Relaxed structures: I4/mcm TiSb2(101) on Pnma PtSi(101)

3 cells of TiSb2(101) on 3 of PtSi(101), with [10-1] along [1-1-1]; the film is strained by +1.1% and −1.3% in the plane and +0.1% along its normal. The learned potential PET-MAD placed the film on the substrate, for up to three pairs of terminations. DFT then relaxed up to 6 Å on each side of the interface, with the rest of the substrate held and the rest of the film rigid, and the same atoms of each slab alone.

The interface (36 Pt, 36 Sb, 36 Si and 18 Ti atoms), relaxed in r2SCAN+rVV10:
126
Lattice="3.6061 8.1648 0 -10.8184 0 0 0 0 38.4" pbc="T T F"
Si -6.311 5.942 7.202
Si -2.705 5.942 7.202
Si 0.901 5.942 7.202
Pt -9.918 0.203 7.334
Pt -6.312 0.203 7.334
Pt -2.706 0.203 7.334
Pt -8.12 4.354 7.297
Pt -4.514 4.354 7.297
Pt -0.908 4.354 7.297
Si -6.313 2.577 7.863
Si -2.707 2.577 7.863
Si 0.899 2.577 7.863
Si -8.114 0.484 8.768
Si -4.508 0.484 8.768
Si -0.901 0.484 8.768
Si -8.106 5.231 9.442
Si -4.499 5.231 9.442
Si -0.893 5.231 9.442
Pt -8.121 2.79 9.697
Pt -4.515 2.79 9.697
Pt -0.909 2.79 9.697
Pt -6.302 6.804 9.725
Pt -2.695 6.804 9.725
Pt 0.911 6.804 9.725
Pt -8.108 0.395 11.219
Pt -4.502 0.395 11.219
Pt -0.896 0.395 11.219
Pt -6.316 4.449 11.28
Pt -2.71 4.449 11.28
Pt 0.896 4.449 11.28
Si -9.914 2.035 11.397
Si -6.308 2.035 11.397
Si -2.702 2.035 11.397
Si -6.311 6.823 12.099
Si -2.705 6.823 12.099
Si 0.901 6.823 12.099
Si -8.114 4.743 12.871
Si -4.508 4.743 12.871
Si -0.901 4.743 12.871
Si -8.129 1.377 13.53
Si -0.926 1.4 13.511
Si -4.517 1.383 13.56
Pt -6.344 3.011 13.743
Pt 0.869 3.056 13.712
Pt -4.488 7.141 13.72
Pt 2.712 7.124 13.694
Pt -0.868 7.159 13.718
Pt -2.745 3.035 13.767
Pt -9.946 0.633 15.206
Pt -8.151 4.726 15.243
Pt -2.571 0.643 15.318
Pt -4.554 4.721 15.274
Pt -0.974 4.831 15.307
Pt -6.248 0.624 15.365
Si -6.324 6.375 15.455
Si 0.88 6.4 15.535
Si -2.775 6.394 15.563
Si 0.977 2.95 16.081
Si -6.283 2.99 16.155
Si -2.645 3.017 16.197
Si -8.214 0.944 16.965
Si -4.398 0.93 16.982
Si -0.846 0.932 17.094
Si -8.178 5.693 17.502
Pt -0.706 3.31 17.647
Pt -8.097 3.268 17.73
Si -4.712 5.601 17.669
Si -0.989 5.804 17.728
Pt -6.324 7.37 17.674
Pt -4.492 3.254 17.78
Pt -3.11 7.323 17.833
Pt 0.813 7.411 17.819
Sb -6.324 1.786 19.328
Sb -2.362 3.859 19.608
Ti -6.435 4.598 19.744
Ti -0.522 1.567 19.821
Sb 2.881 6.926 19.805
Ti -1.552 7.125 19.954
Sb 1.564 3.596 20.249
Sb -3.19 0.884 20.358
Sb -4.357 6.492 20.409
Sb -9.149 0.677 21.516
Sb 0.406 5.962 21.636
Sb -4.43 3.222 21.817
Ti -7.163 2.687 22.048
Ti -2.399 5.33 22.109
Ti 2.442 8.13 22.216
Sb -5.834 0.121 22.518
Sb -0.995 2.83 22.482
Sb -7.002 5.54 22.535
Sb 1.468 3.429 23.83
Sb -4.537 6.17 23.825
Sb -3.36 0.711 23.875
Ti -7.979 0.927 24.259
Ti -3.148 3.64 24.317
Ti 1.633 6.323 24.278
Sb 0.061 0.265 24.715
Sb -5.949 2.987 24.715
Sb -1.141 5.708 24.715
Sb -1.155 2.518 26.043
Sb -7.165 5.24 26.043
Sb -2.357 7.962 26.043
Ti -3.931 1.862 26.489
Ti 0.877 4.584 26.489
Ti -5.133 7.305 26.489
Sb -8.557 2.044 26.896
Sb -3.749 4.765 26.896
Sb 1.059 7.487 26.896
Sb -6.08 2.623 28.203
Sb -1.272 5.345 28.203
Sb 3.537 8.067 28.203
Ti -4.753 0.065 28.604
Ti 0.055 2.787 28.604
Ti -5.955 5.508 28.604
Sb -2.791 2.152 29.262
Sb 2.017 4.873 29.262
Sb -3.993 7.595 29.262
Sb -8.736 1.884 30.568
Sb -3.928 4.606 30.568
Sb 0.88 7.327 30.568
Ti -0.567 1.093 30.716
Ti -6.578 3.815 30.716
Ti -1.769 6.537 30.716
Sb -5.468 1.121 31.223
Sb -0.66 3.843 31.223
Sb -6.67 6.564 31.223

The strained slab of I4/mcm TiSb2(101) alone (36 Sb and 18 Ti atoms), relaxed in r2SCAN+rVV10:
54
Lattice="3.6061 8.1648 0 -10.8184 0 0 0 0 25.6" pbc="T T F"
Sb -6.464 1.684 6.915
Sb -1.658 4.404 6.915
Sb -7.666 7.128 6.912
Ti -0.505 1.667 7.458
Ti -6.516 4.39 7.458
Ti -1.707 7.11 7.458
Sb -3.137 0.852 7.637
Sb -9.148 3.576 7.638
Sb -4.34 6.299 7.638
Sb -9.103 0.6 8.892
Sb -4.294 3.322 8.89
Sb 0.514 6.042 8.892
Ti -7.109 2.667 9.577
Ti -2.3 5.389 9.577
Ti 2.508 8.11 9.577
Sb -5.787 0.132 9.975
Sb -0.979 2.853 9.975
Sb -6.989 5.575 9.975
Sb -3.31 0.713 11.29
Sb 1.498 3.435 11.291
Sb -4.512 6.157 11.291
Ti -7.95 0.898 11.704
Ti -3.142 3.62 11.704
Ti 1.666 6.342 11.704
Sb 0.095 0.27 12.14
Sb -5.915 2.992 12.14
Sb -1.107 5.713 12.14
Sb -1.121 2.523 13.468
Sb -7.132 5.245 13.468
Sb -2.323 7.967 13.468
Ti -3.897 1.867 13.914
Ti 0.911 4.589 13.914
Ti -5.099 7.31 13.914
Sb -8.524 2.049 14.321
Sb -3.715 4.77 14.321
Sb 1.093 7.492 14.321
Sb -6.046 2.629 15.628
Sb -1.238 5.35 15.628
Sb -7.248 8.072 15.628
Ti -4.719 0.07 16.029
Ti 0.089 2.792 16.029
Ti -5.921 5.513 16.029
Sb -2.757 2.157 16.688
Sb 2.051 4.879 16.688
Sb -3.959 7.6 16.688
Sb -8.702 1.889 17.993
Sb -3.894 4.611 17.993
Sb 0.914 7.332 17.993
Ti -0.533 1.099 18.141
Ti -6.544 3.82 18.141
Ti -1.735 6.542 18.141
Sb -5.434 1.127 18.648
Sb -0.626 3.848 18.648
Sb -6.636 6.57 18.648
